Relaxed structures from a DFT study of interstitial Cl at the 1/2⟨111⟩ screw dislocation in W (Im-3m)

They can include metastable forms and reference structures, such as a clean host or a free molecule. Learned potentials proposed many of the starting structures, and made any amorphous part.

The defect in the dipole's cell (ClW693), relaxed in PBEsol with the first 486 atoms held:
694
Lattice="27.0911 -24.573 1.3645 27.0911 24.573 -1.3645 0 0 8.1959" pbc="T T T"
W 27.739 21.22 -1.048
W 14.846 12.286 -0.56
W 38.057 12.286 -0.622
W 18.725 10.058 -0.394
W 34.188 10.056 -0.444
W 18.725 14.513 -0.394
W 34.188 14.516 -0.444
W 18.73 5.598 -0.292
W 22.596 7.825 -0.271
W 30.321 7.82 -0.297
W 26.46 10.053 -0.285
W 22.595 12.285 -0.315
W 30.324 12.285 -0.341
W 26.46 14.517 -0.285
W 22.596 16.746 -0.27
W 30.321 16.75 -0.297
W 26.457 5.587 -0.202
W 26.457 18.983 -0.201
W 30.312 21.222 -0.164
W 18.73 1.13 -0.056
W 9.648 3.382 -0.082
W 22.593 3.359 -0.137
W 26.447 1.117 -0.048
W 26.448 23.455 -0.047
W 9.663 7.834 0.073
W 18.719 -3.354 0.215
W 14.889 -1.138 0.218
W 13.558 5.616 0.33
W 13.552 10.061 0.293
W 4.501 -1.111 0.377
W 36.767 14.515 0.355
W 14.84 -5.6 0.491
W 8.349 1.134 0.536
W 17.436 7.83 0.506
W 17.432 12.285 0.46
W 32.9 12.285 0.502
W 32.897 16.749 0.546
W 4.494 3.365 0.618
W 21.306 10.056 0.584
W 29.036 10.053 0.603
W 25.172 12.285 0.616
W 21.306 14.514 0.584
W 29.035 14.518 0.603
W 13.577 1.143 0.677
W 17.444 3.369 0.681
W 21.307 5.595 0.679
W 29.031 5.586 0.688
W 25.172 7.822 0.658
W 25.172 16.748 0.659
W 29.031 18.985 0.689
W 10.966 -7.831 0.756
W 10.956 -3.378 0.835
W 25.167 3.355 0.781
W 25.166 21.217 0.783
W 21.302 1.125 0.865
W 29.02 1.113 0.852
W 8.365 5.604 0.854
W 7.092 -5.594 1.009
W 29.011 -3.359 1.044
W 17.446 -1.116 1.026
W 25.157 -1.118 0.955
W 25.147 -18.984 1.107
W 25.147 -5.588 1.108
W 21.292 -3.351 1.072
W 12.257 3.415 1.137
W 12.257 7.837 1.137
W 32.874 -18.973 1.198
W 29.008 -16.746 1.177
W 25.144 -14.517 1.191
W 21.28 -12.286 1.248
W 29.009 -12.286 1.222
W 25.144 -10.054 1.192
W 21.283 -7.821 1.204
W 29.009 -7.825 1.177
W 7.067 -1.116 1.246
W 32.879 -14.514 1.3
W 32.879 -10.059 1.301
W 17.422 -5.593 1.263
W 16.141 10.059 1.327
W 35.477 12.286 1.317
W 17.416 -10.056 1.35
W 13.556 -3.378 1.437
W 3.211 1.126 1.408
W 16.149 5.603 1.419
W 35.476 16.746 1.351
W 13.547 -12.287 1.528
W 36.758 -12.287 1.467
W 13.547 -7.831 1.515
W 20.017 7.828 1.501
W 23.884 10.054 1.53
W 31.611 10.053 1.461
W 20.015 12.285 1.454
W 27.748 12.285 1.518
W 23.884 14.516 1.531
W 31.611 14.518 1.461
W 10.935 1.141 1.594
W 7.069 3.37 1.591
W 23.882 5.591 1.617
W 27.747 7.82 1.56
W 27.747 16.75 1.561
W 23.882 18.98 1.618
W 31.605 18.983 1.552
W 16.163 1.133 1.737
W 20.019 3.365 1.655
W 27.739 3.351 1.683
W 27.739 21.22 1.684
W 9.673 -5.6 1.781
W 23.876 1.121 1.778
W 27.728 -23.452 1.859
W 20.012 -1.111 1.896
W 27.729 -1.121 1.861
W 10.956 5.617 1.943
W 27.721 -18.98 2.021
W 27.722 -5.591 2.021
W 23.865 -3.352 1.955
W 23.857 -16.751 2.078
W 31.587 -16.744 2.137
W 27.72 -14.516 2.108
W 23.856 -12.286 2.12
W 27.72 -10.055 2.108
W 23.857 -7.821 2.079
W 31.587 -7.828 2.138
W 19.999 -5.588 2.088
W 5.793 -3.355 2.058
W 16.145 -3.365 2.138
W 9.624 -1.138 2.056
W 38.057 12.286 2.11
W 19.993 -14.518 2.177
W 31.589 -12.286 2.185
W 19.993 -10.054 2.177
W 1.929 -1.114 2.218
W 14.85 7.834 2.201
W 14.846 12.286 2.172
W 35.463 -14.513 2.311
W 16.127 -12.286 2.321
W 35.463 -10.06 2.311
W 16.128 -7.826 2.288
W 5.783 1.13 2.329
W 52.247 1.117 2.321
W 18.725 10.058 2.338
W 34.188 10.056 2.288
W 18.725 14.513 2.338
W 34.188 14.516 2.288
W 14.865 3.382 2.354
W 18.73 5.598 2.44
W 30.321 7.82 2.435
W 26.46 10.053 2.447
W 22.595 12.285 2.417
W 30.324 12.285 2.391
W 26.46 14.517 2.447
W 30.321 16.75 2.435
W 39.348 -12.287 2.501
W 12.256 -10.059 2.502
W 12.257 -5.603 2.502
W 12.258 -1.144 2.499
W 26.457 5.587 2.53
W 22.596 7.825 2.461
W 22.596 16.746 2.462
W 26.457 18.983 2.531
W 9.648 3.382 2.65
W 22.593 3.359 2.595
W 30.312 21.222 2.568
W 18.73 1.13 2.676
W 26.447 1.117 2.684
W 26.448 23.455 2.685
W 22.584 -1.114 2.787
W 9.663 7.834 2.805
W 26.437 -21.217 2.856
W 8.368 -3.366 2.867
W 18.719 -3.354 2.947
W 26.438 -3.355 2.857
W 30.297 -18.976 2.959
W 26.432 -16.749 2.979
W 22.568 -14.518 3.035
W 26.432 -12.285 3.023
W 22.568 -10.053 3.035
W 26.432 -7.823 2.98
W 22.573 -5.587 2.95
W 30.297 -5.596 2.959
W 14.889 -1.138 2.95
W 13.552 10.061 3.025
W 34.168 -16.743 3.132
W 30.298 -14.515 3.054
W 18.704 -12.286 3.137
W 30.298 -10.057 3.055
W 18.707 -7.823 3.093
W 4.501 -1.111 3.109
W 13.558 5.616 3.062
W 36.767 14.515 3.087
W 34.172 -12.286 3.178
W 14.84 -5.6 3.223
W 17.436 7.83 3.238
W 17.432 12.285 3.192
W 32.9 12.285 3.234
W 38.052 -14.512 3.345
W 14.837 -10.058 3.283
W 8.349 1.134 3.268
W 21.306 10.056 3.316
W 29.036 10.053 3.335
W 25.172 12.285 3.348
W 21.306 14.514 3.316
W 29.035 14.518 3.335
W 32.897 16.749 3.278
W 13.577 1.143 3.409
W 4.494 3.365 3.35
W 17.444 3.369 3.413
W 21.307 5.595 3.411
W 29.031 5.586 3.42
W 25.172 7.822 3.39
W 25.172 16.748 3.391
W 29.031 18.985 3.421
W 10.966 -7.831 3.488
W 25.167 3.355 3.513
W 25.166 21.217 3.515
W 10.956 -3.378 3.567
W 21.302 1.125 3.597
W 29.02 1.113 3.584
W 8.365 5.604 3.586
W 7.092 -5.594 3.741
W 25.157 -1.118 3.687
W 29.011 -21.213 3.774
W 25.147 -18.984 3.839
W 25.147 -5.588 3.84
W 21.292 -3.351 3.804
W 29.011 -3.359 3.776
W 17.446 -1.116 3.758
W 32.874 -18.973 3.93
W 29.008 -16.746 3.909
W 25.144 -14.517 3.923
W 25.144 -10.054 3.924
W 21.283 -7.821 3.936
W 29.009 -7.825 3.909
W 12.257 3.415 3.869
W 12.257 7.837 3.869
W 32.879 -14.514 4.032
W 21.28 -12.286 3.98
W 29.009 -12.286 3.954
W 32.879 -10.059 4.033
W 17.422 -5.593 3.995
W 7.067 -1.116 3.978
W 35.477 12.286 4.049
W 17.416 -10.056 4.082
W 3.211 1.126 4.14
W 16.141 10.059 4.059
W 35.476 16.746 4.083
W 36.758 -12.287 4.199
W 13.547 -7.831 4.247
W 13.556 -3.378 4.169
W 16.149 5.603 4.151
W 20.017 7.828 4.233
W 31.611 10.053 4.193
W 20.015 12.285 4.186
W 31.611 14.518 4.193
W 13.547 -12.287 4.26
W 10.935 1.141 4.326
W 7.069 3.37 4.323
W 23.882 5.591 4.349
W 27.747 7.82 4.292
W 23.884 10.054 4.262
W 27.748 12.285 4.25
W 23.884 14.516 4.263
W 27.747 16.75 4.293
W 31.605 18.983 4.283
W 20.019 3.365 4.387
W 27.739 3.351 4.415
W 23.882 18.98 4.35
W 27.739 21.22 4.416
W 9.673 -5.6 4.513
W 16.163 1.133 4.469
W 23.876 1.121 4.51
W 27.728 -23.452 4.591
W 20.012 -1.111 4.628
W 27.729 -1.121 4.593
W 23.865 -3.352 4.687
W 10.956 5.617 4.675
W 27.721 -18.98 4.753
W 23.857 -16.751 4.81
W 27.72 -14.516 4.84
W 27.72 -10.055 4.84
W 23.857 -7.821 4.811
W 19.999 -5.588 4.82
W 27.722 -5.591 4.753
W 5.793 -3.355 4.79
W 9.624 -1.138 4.788
W 38.057 12.286 4.842
W 31.587 -16.744 4.869
W 19.993 -14.518 4.909
W 23.856 -12.286 4.852
W 31.589 -12.286 4.917
W 19.993 -10.054 4.909
W 31.587 -7.828 4.87
W 16.145 -3.365 4.87
W 14.85 7.834 4.933
W 14.846 12.286 4.904
W 35.463 -14.513 5.043
W 35.463 -10.06 5.043
W 16.128 -7.827 5.02
W 1.929 -1.114 4.95
W 34.188 10.056 5.02
W 34.188 14.516 5.02
W 16.127 -12.286 5.053
W 5.783 1.13 5.061
W 52.247 1.117 5.053
W 14.865 3.382 5.086
W 18.725 10.058 5.07
W 22.595 12.285 5.149
W 30.324 12.285 5.123
W 18.725 14.513 5.07
W 39.348 -12.287 5.233
W 12.256 -10.059 5.234
W 12.257 -5.603 5.234
W 12.258 -1.144 5.231
W 18.73 5.598 5.172
W 22.596 7.825 5.193
W 30.321 7.82 5.167
W 26.46 10.053 5.179
W 26.46 14.517 5.179
W 22.596 16.746 5.194
W 30.321 16.75 5.167
W 22.593 3.359 5.327
W 26.457 5.587 5.262
W 26.457 18.983 5.263
W 30.312 21.222 5.3
W 18.73 1.13 5.408
W 26.447 1.117 5.416
W 9.648 3.382 5.382
W 26.448 23.455 5.417
W 22.584 -1.114 5.519
W 9.663 7.834 5.537
W 26.437 -21.217 5.588
W 8.368 -3.366 5.599
W 26.438 -3.355 5.589
W 30.297 -18.976 5.691
W 26.432 -16.749 5.711
W 26.432 -7.823 5.712
W 22.573 -5.587 5.682
W 30.297 -5.596 5.691
W 18.719 -3.354 5.679
W 14.889 -1.138 5.682
W 22.568 -14.518 5.767
W 30.298 -14.515 5.786
W 26.432 -12.285 5.755
W 22.568 -10.053 5.767
W 30.298 -10.057 5.786
W 18.707 -7.823 5.825
W 4.501 -1.111 5.841
W 13.558 5.616 5.794
W 13.552 10.061 5.757
W 36.767 14.515 5.819
W 34.168 -16.743 5.864
W 18.704 -12.286 5.869
W 34.172 -12.286 5.91
W 17.432 12.285 5.924
W 14.837 -10.058 6.015
W 14.84 -5.6 5.955
W 8.349 1.134 6
W 17.436 7.83 5.97
W 21.306 10.056 6.048
W 32.9 12.285 5.966
W 21.306 14.514 6.048
W 32.897 16.749 6.01
W 38.052 -14.512 6.077
W 13.577 1.143 6.141
W 4.494 3.365 6.082
W 17.444 3.369 6.145
W 21.307 5.595 6.143
W 25.172 7.822 6.122
W 29.036 10.053 6.067
W 25.172 12.285 6.08
W 29.035 14.518 6.067
W 25.172 16.748 6.123
W 10.966 -7.831 6.22
W 25.167 3.355 6.245
W 29.031 5.586 6.152
W 29.031 18.985 6.153
W 25.166 21.217 6.247
W 10.956 -3.378 6.299
W 21.302 1.125 6.329
W 29.02 1.113 6.316
W 8.365 5.604 6.318
W 25.157 -1.118 6.419
W 29.011 -21.213 6.506
W 7.092 -5.594 6.473
W 21.292 -3.351 6.536
W 29.011 -3.359 6.508
W 17.446 -1.116 6.49
W 25.147 -18.984 6.571
W 29.008 -16.746 6.641
W 29.009 -7.825 6.641
W 25.147 -5.588 6.572
W 12.257 3.415 6.601
W 12.257 7.837 6.601
W 32.874 -18.973 6.662
W 25.144 -14.517 6.655
W 21.28 -12.286 6.712
W 29.009 -12.286 6.686
W 25.144 -10.054 6.655
W 21.283 -7.821 6.668
W 17.422 -5.593 6.727
W 7.067 -1.116 6.71
W 32.879 -14.514 6.764
W 17.416 -10.056 6.814
W 32.879 -10.059 6.765
W 16.141 10.059 6.791
W 35.477 12.286 6.781
W 35.476 16.746 6.815
W 36.758 -12.287 6.931
W 13.556 -3.378 6.901
W 3.211 1.126 6.872
W 16.149 5.603 6.883
W 31.611 10.053 6.925
W 20.015 12.285 6.918
W 31.611 14.518 6.926
W 13.547 -12.287 6.992
W 13.547 -7.831 6.979
W 20.017 7.828 6.965
W 27.747 7.82 7.024
W 23.884 10.054 6.994
W 27.748 12.285 6.982
W 23.884 14.516 6.995
W 27.747 16.75 7.025
W 31.605 18.983 7.016
W 10.935 1.141 7.058
W 7.069 3.37 7.055
W 20.019 3.365 7.119
W 27.739 3.351 7.147
W 23.882 5.591 7.081
W 23.882 18.98 7.082
W 9.673 -5.6 7.245
W 16.163 1.133 7.201
W 23.876 1.121 7.242
W 27.728 -23.452 7.323
W 27.729 -1.121 7.325
W 23.865 -3.352 7.419
W 20.012 -1.111 7.36
W 10.956 5.617 7.407
W 27.721 -18.98 7.485
W 23.857 -16.751 7.542
W 23.857 -7.821 7.543
W 27.722 -5.591 7.485
W 5.793 -3.355 7.522
W 9.624 -1.138 7.52
W 31.587 -16.744 7.601
W 19.993 -14.518 7.641
W 27.72 -14.516 7.572
W 23.856 -12.286 7.584
W 31.589 -12.286 7.649
W 19.993 -10.054 7.641
W 27.72 -10.055 7.572
W 31.587 -7.828 7.602
W 19.999 -5.588 7.552
W 16.145 -3.365 7.602
W 1.929 -1.114 7.682
W 14.85 7.834 7.665
W 35.463 -14.513 7.775
W 16.127 -12.286 7.785
W 35.463 -10.06 7.775
W 16.128 -7.827 7.752
W 5.783 1.13 7.793
W 52.247 1.117 7.785
W 14.865 3.382 7.819
W 39.348 -12.287 7.966
W 12.256 -10.059 7.966
W 12.257 -5.603 7.966
W 12.258 -1.144 7.963
W 26.437 -21.217 8.32
W 8.368 -3.366 8.331
W 26.438 -3.355 8.321
W 22.584 -1.114 8.251
W 30.297 -18.976 8.423
W 26.432 -16.749 8.443
W 26.432 -7.823 8.444
W 22.573 -5.587 8.414
W 30.297 -5.596 8.423
W 22.568 -14.518 8.499
W 30.298 -14.515 8.518
W 26.432 -12.285 8.487
W 22.568 -10.053 8.499
W 30.298 -10.057 8.519
W 34.168 -16.743 8.596
W 18.704 -12.286 8.601
W 34.172 -12.286 8.642
W 18.707 -7.823 8.557
W 14.837 -10.058 8.748
W 38.052 -14.512 8.809
W 29.011 -21.213 9.238
W 30.306 3.351 -0.156
W 44.525 5.614 -0.094
W 34.158 -3.372 0.228
W 38.003 -1.158 0.234
Cl 40.636 0.364 0.227
W 40.642 3.4 0.179
W 40.636 7.835 0.182
W 47.113 -3.369 0.259
W 43.271 -1.151 0.262
W 50.969 -1.124 0.405
W 36.766 10.06 0.368
W 38.032 -5.632 0.544
W 47.126 1.111 0.519
W 36.746 5.615 0.481
W 38.049 -10.067 0.606
W 32.892 7.826 0.558
W 32.869 3.354 0.719
W 47.1 5.599 0.724
W 21.31 18.974 0.666
W 41.939 -7.849 0.802
W 36.675 1.131 0.768
W 43.271 3.402 0.772
W 41.953 -3.423 0.85
W 43.219 7.836 0.94
W 45.824 -5.607 1.038
W 32.868 -1.134 0.978
W 21.287 -16.747 1.205
W 32.871 -5.601 1.197
W 49.687 -3.364 1.217
W 39.343 5.61 1.207
W 39.347 10.062 1.152
W 36.735 -3.378 1.262
W 45.829 -1.136 1.268
W 16.141 14.506 1.316
W 17.416 -14.513 1.357
W 36.749 -7.841 1.424
W 49.683 1.112 1.414
W 35.469 7.833 1.377
W 20.02 16.74 1.49
W 40.641 -10.068 1.646
W 40.642 -5.638 1.638
W 39.117 1.23 1.648
W 35.428 3.371 1.565
W 45.835 3.369 1.581
W 31.598 5.59 1.564
W 42.107 1.256 1.696
W 44.529 -7.84 1.847
W 40.66 -1.308 1.789
W 31.583 1.11 1.759
W 35.437 -1.134 1.935
W 41.934 5.61 1.902
W 41.927 10.062 1.931
W 23.871 -21.22 1.953
W 31.583 -3.367 1.987
W 44.534 -3.379 1.983
W 35.449 -5.608 2.208
W 48.401 -1.132 2.214
W 38.054 7.838 2.161
W 39.325 -3.45 2.434
W 44.603 1.131 2.392
W 37.975 3.43 2.36
W 48.397 3.355 2.435
W 34.166 5.599 2.411
W 39.341 -7.85 2.476
W 34.146 1.112 2.647
W 30.306 3.351 2.576
W 44.521 5.607 2.637
W 43.239 -5.621 2.72
W 30.299 -1.128 2.779
W 22.579 -18.983 2.95
W 40.627 3.4 2.912
W 40.636 7.838 2.913
W 34.156 -3.374 2.959
W 47.116 -3.371 2.99
W 38.011 -1.158 2.964
W 43.268 -1.14 2.992
W 18.711 -16.741 3.1
W 34.166 -7.833 3.129
W 50.97 -1.124 3.137
W 36.766 10.06 3.1
W 36.74 5.622 3.218
W 38.049 -10.067 3.338
W 38.034 -5.631 3.276
W 47.13 1.112 3.253
W 32.892 7.826 3.29
W 21.31 18.973 3.397
W 41.939 -7.847 3.534
W 36.689 1.129 3.514
W 32.872 3.354 3.453
W 43.262 3.397 3.524
W 47.099 5.597 3.457
W 41.954 -3.424 3.596
W 32.869 -1.134 3.71
W 43.219 7.835 3.673
W 45.825 -5.606 3.77
W 21.287 -16.747 3.936
W 32.872 -5.601 3.93
W 39.34 5.619 3.944
W 39.347 10.062 3.885
W 36.73 -3.387 3.995
W 49.687 -3.363 3.95
W 45.837 -1.139 4.003
W 16.141 14.506 4.049
W 17.416 -14.512 4.088
W 49.684 1.113 4.148
W 35.469 7.834 4.112
W 36.749 -7.842 4.158
W 20.019 16.741 4.223
W 41.999 1.147 4.305
W 39.273 1.154 4.256
W 35.434 3.369 4.296
W 45.833 3.367 4.312
W 31.599 5.589 4.296
W 40.641 -10.068 4.378
W 40.64 -5.64 4.368
W 40.644 -1.21 4.411
W 31.584 1.11 4.489
W 44.53 -7.841 4.575
W 41.932 5.617 4.628
W 23.871 -21.22 4.686
W 31.583 -3.367 4.718
W 44.545 -3.384 4.707
W 35.432 -1.14 4.66
W 41.927 10.062 4.662
W 35.451 -5.607 4.939
W 48.4 -1.131 4.945
W 38.054 7.836 4.893
W 39.325 -3.434 5.145
W 44.576 1.12 5.099
W 38.009 3.397 5.066
W 34.17 5.597 5.143
W 39.341 -7.849 5.207
W 48.394 3.354 5.167
W 30.306 3.35 5.308
W 34.139 1.112 5.38
W 44.527 5.615 5.369
W 43.248 -5.637 5.451
W 30.3 -1.127 5.512
W 40.647 3.39 5.645
W 40.637 7.838 5.647
W 22.578 -18.983 5.682
W 34.155 -3.373 5.693
W 47.115 -3.372 5.724
W 43.263 -1.164 5.725
W 38.004 -1.149 5.698
W 18.711 -16.741 5.829
W 36.766 10.061 5.833
W 34.165 -7.833 5.862
W 50.97 -1.124 5.87
W 36.749 5.608 5.949
W 38.037 -5.626 6.009
W 47.118 1.111 5.985
W 32.892 7.825 6.022
W 38.05 -10.067 6.07
W 21.31 18.973 6.13
W 36.67 1.137 6.225
W 32.871 3.354 6.184
W 43.281 3.41 6.232
W 47.101 5.599 6.189
W 41.939 -7.852 6.266
W 41.966 -3.472 6.303
W 32.868 -1.134 6.442
W 43.219 7.836 6.404
W 45.826 -5.607 6.502
W 39.347 10.062 6.616
W 21.287 -16.746 6.669
W 32.872 -5.601 6.661
W 36.736 -3.387 6.721
W 49.687 -3.363 6.682
W 45.831 -1.133 6.728
W 39.339 5.608 6.668
W 17.416 -14.513 6.821
W 35.469 7.832 6.841
W 16.141 14.507 6.781
W 36.749 -7.842 6.887
W 49.684 1.113 6.877
W 39.184 1.218 6.88
W 42.129 1.18 6.918
W 40.624 -1.39 7.014
W 35.436 3.37 7.026
W 45.835 3.366 7.041
W 31.599 5.589 7.029
W 20.019 16.741 6.955
W 40.641 -10.069 7.11
W 40.639 -5.647 7.099
W 31.584 1.109 7.222
W 44.529 -7.841 7.31
W 23.87 -21.22 7.418
W 44.539 -3.378 7.444
W 35.443 -1.139 7.394
W 41.93 5.609 7.361
W 41.927 10.062 7.395
W 31.582 -3.367 7.451
W 38.053 7.836 7.625
W 35.45 -5.608 7.672
W 48.401 -1.131 7.677
W 44.58 1.124 7.849
W 38.009 3.397 7.812
W 39.34 -7.852 7.941
W 39.32 -3.451 7.894
W 48.396 3.354 7.899
W 34.169 5.598 7.875
W 34.139 1.111 8.112
W 43.245 -5.627 8.188
W 30.299 -1.127 8.244
W 22.579 -18.982 8.414
W 18.711 -16.742 8.563
W 34.166 -7.833 8.593
